Relaxed surfaces of TiNb3Al2C2 (P3m1)

Miller indices refer to the conventional cell with roughly a = 3.1 Å, c = 13.9 Å. A slab's termination, or an adsorbate's site, needn't be the most stable one. Unless it was free, the lattice is the bulk crystal's, which may come from another functional.

A (10-10) slab (6 Al, 6 C, 9 Nb and 3 Ti atoms), relaxed in r2SCAN with the first 8 atoms held:
24
Lattice="3.0841 0 0 0 13.939 0 0 0 23.6831" pbc="T T F"
Al 0 2.263 10.951
Nb 0 7.029 10.951
Nb 0 11.534 10.951
C 1.542 5.772 11.842
C 1.542 12.819 11.842
Ti 0 0.012 12.732
Nb 0 4.519 12.732
Al 0 9.279 12.732
Al 0 9.295 7.666
Nb 1.542 7.029 8.444
Nb 1.542 11.54 8.462
C 0 5.672 9.043
C 0 12.892 9.082
Nb 1.542 4.576 10.062
Ti 1.542 13.923 10.058
Al 1.542 9.281 10.17
Al 1.542 2.246 13.501
Nb 1.542 6.967 13.616
Nb 1.542 11.586 13.599
C 0 5.873 14.637
C 0 12.713 14.591
Ti 1.542 0.018 15.222
Nb 1.542 4.516 15.239
Al 0 2.253 15.966

A (10-10) slab with O added as an adsorbate (12 Al, 12 C, 18 Nb, 1 O and 6 Ti atoms), relaxed in r2SCAN with the first 32 atoms held:
49
Lattice="6.1683 0 0 0 13.939 0 0 0 23.6831" pbc="T T F"
Al 0 9.295 6.416
Al 3.084 9.295 6.416
Nb 1.542 7.029 7.194
Nb 4.626 7.029 7.194
Nb 1.542 11.54 7.212
Nb 4.626 11.54 7.212
C 0 5.672 7.793
C 3.084 5.672 7.793
C 0 12.892 7.832
C 3.084 12.892 7.832
Nb 1.542 4.576 8.812
Nb 4.626 4.576 8.812
Ti 1.542 13.923 8.808
Ti 4.626 13.923 8.808
Al 1.542 9.281 8.92
Al 4.626 9.281 8.92
Al 0 2.263 9.701
Al 3.084 2.263 9.701
Nb 0 7.029 9.701
Nb 3.084 7.029 9.701
Nb 0 11.534 9.701
Nb 3.084 11.534 9.701
C 1.542 5.772 10.592
C 4.626 5.772 10.592
C 1.542 12.819 10.592
C 4.626 12.819 10.592
Ti 0 0.012 11.482
Ti 3.084 0.012 11.482
Nb 0 4.519 11.482
Nb 3.084 4.519 11.482
Al 0 9.279 11.482
Al 3.084 9.279 11.482
Al 1.511 2.244 12.256
Al 4.657 2.244 12.256
Nb 1.556 11.591 12.345
Nb 4.613 11.591 12.345
Nb 1.543 6.978 12.359
Nb 4.626 6.978 12.359
C 0 12.691 13.269
C 0 5.884 13.385
C 3.084 5.891 13.392
C 3.084 12.718 13.355
Ti 1.462 0.013 14.043
Ti 4.706 0.013 14.043
Nb 1.55 4.534 13.985
Nb 4.618 4.534 13.985
Al 3.084 2.287 14.625
Al 0 2.414 14.855
O 0 0.685 15.256

A (10-10) slab with O added as an adsorbate (12 Al, 12 C, 18 Nb, 1 O and 6 Ti atoms), relaxed in r2SCAN with the first 32 atoms held:
49
Lattice="6.1683 0 0 0 13.939 0 0 0 23.6831" pbc="T T F"
Al 0 9.295 6.416
Al 3.084 9.295 6.416
Nb 1.542 7.029 7.194
Nb 4.626 7.029 7.194
Nb 1.542 11.54 7.212
Nb 4.626 11.54 7.212
C 0 5.672 7.793
C 3.084 5.672 7.793
C 0 12.892 7.832
C 3.084 12.892 7.832
Nb 1.542 4.576 8.812
Nb 4.626 4.576 8.812
Ti 1.542 13.923 8.808
Ti 4.626 13.923 8.808
Al 1.542 9.281 8.92
Al 4.626 9.281 8.92
Al 0 2.263 9.701
Al 3.084 2.263 9.701
Nb 0 7.029 9.701
Nb 3.084 7.029 9.701
Nb 0 11.534 9.701
Nb 3.084 11.534 9.701
C 1.542 5.772 10.592
C 4.626 5.772 10.592
C 1.542 12.819 10.592
C 4.626 12.819 10.592
Ti 0 0.012 11.482
Ti 3.084 0.012 11.482
Nb 0 4.519 11.482
Nb 3.084 4.519 11.482
Al 0 9.279 11.482
Al 3.084 9.279 11.482
Al 1.509 2.255 12.257
Al 4.659 2.255 12.257
Nb 1.543 11.581 12.347
Nb 4.625 11.581 12.347
Nb 1.556 6.971 12.355
Nb 4.612 6.971 12.355
C 0 5.9 13.324
C 0 12.705 13.334
C 3.084 12.697 13.345
C 3.084 5.868 13.383
Ti 1.546 0.015 13.948
Ti 4.623 0.015 13.948
Nb 1.513 4.525 14.014
Nb 4.655 4.525 14.014
Al 3.084 2.223 14.615
Al 0 2.102 14.842
O 0 3.821 15.322

A (10-10) slab (12 Al, 12 C, 18 Nb and 6 Ti atoms), relaxed in HSE06+D4 with the first 32 atoms held:
48
Lattice="6.1683 0 0 0 13.939 0 0 0 23.6831" pbc="T T F"
Al 0 9.295 6.416
Al 3.084 9.295 6.416
Nb 1.542 7.029 7.194
Nb 4.626 7.029 7.194
Nb 1.542 11.54 7.212
Nb 4.626 11.54 7.212
C 0 5.672 7.793
C 3.084 5.672 7.793
C 0 12.892 7.832
C 3.084 12.892 7.832
Nb 1.542 4.576 8.812
Nb 4.626 4.576 8.812
Ti 1.542 13.923 8.808
Ti 4.626 13.923 8.808
Al 1.542 9.281 8.92
Al 4.626 9.281 8.92
Al 0 2.263 9.701
Al 3.084 2.263 9.701
Nb 0 7.029 9.701
Nb 3.084 7.029 9.701
Nb 0 11.534 9.701
Nb 3.084 11.534 9.701
C 1.542 5.772 10.592
C 4.626 5.772 10.592
C 1.542 12.819 10.592
C 4.626 12.819 10.592
Ti 0 0.012 11.482
Ti 3.084 0.012 11.482
Nb 0 4.519 11.482
Nb 3.084 4.519 11.482
Al 0 9.279 11.482
Al 3.084 9.279 11.482
Al 1.542 2.251 12.215
Al 4.626 2.251 12.215
Nb 1.542 6.954 12.339
Nb 4.626 6.954 12.339
Nb 1.542 11.602 12.333
Nb 4.626 11.602 12.333
C 0 5.87 13.349
C 3.084 5.87 13.349
C 0 12.726 13.311
C 3.084 12.726 13.311
Ti 1.542 0.02 13.931
Ti 4.626 0.02 13.931
Nb 1.542 4.525 13.948
Nb 4.626 4.525 13.948
Al 0 2.259 14.676
Al 3.084 2.259 14.676

A (10-10) slab with O added as an adsorbate (12 Al, 12 C, 18 Nb, 1 O and 6 Ti atoms), relaxed in HSE06+D4 with the first 32 atoms held:
49
Lattice="6.1683 0 0 0 13.939 0 0 0 23.6831" pbc="T T F"
Al 0 9.295 6.416
Al 3.084 9.295 6.416
Nb 1.542 7.029 7.194
Nb 4.626 7.029 7.194
Nb 1.542 11.54 7.212
Nb 4.626 11.54 7.212
C 0 5.672 7.793
C 3.084 5.672 7.793
C 0 12.892 7.832
C 3.084 12.892 7.832
Nb 1.542 4.576 8.812
Nb 4.626 4.576 8.812
Ti 1.542 13.923 8.808
Ti 4.626 13.923 8.808
Al 1.542 9.281 8.92
Al 4.626 9.281 8.92
Al 0 2.263 9.701
Al 3.084 2.263 9.701
Nb 0 7.029 9.701
Nb 3.084 7.029 9.701
Nb 0 11.534 9.701
Nb 3.084 11.534 9.701
C 1.542 5.772 10.592
C 4.626 5.772 10.592
C 1.542 12.819 10.592
C 4.626 12.819 10.592
Ti 0 0.012 11.482
Ti 3.084 0.012 11.482
Nb 0 4.519 11.482
Nb 3.084 4.519 11.482
Al 0 9.279 11.482
Al 3.084 9.279 11.482
Al 1.518 2.252 12.212
Al 4.65 2.252 12.212
Nb 1.542 6.965 12.334
Nb 4.626 6.965 12.334
Nb 1.555 11.606 12.327
Nb 4.613 11.606 12.327
C 0 5.88 13.349
C 0 12.695 13.253
C 3.084 12.737 13.323
C 3.084 5.888 13.356
Nb 1.553 4.542 13.944
Nb 4.615 4.542 13.944
Ti 1.455 0.012 13.994
Ti 4.714 0.012 13.994
Al 3.084 2.291 14.599
Al 0 2.433 14.82
O 0 0.709 15.198
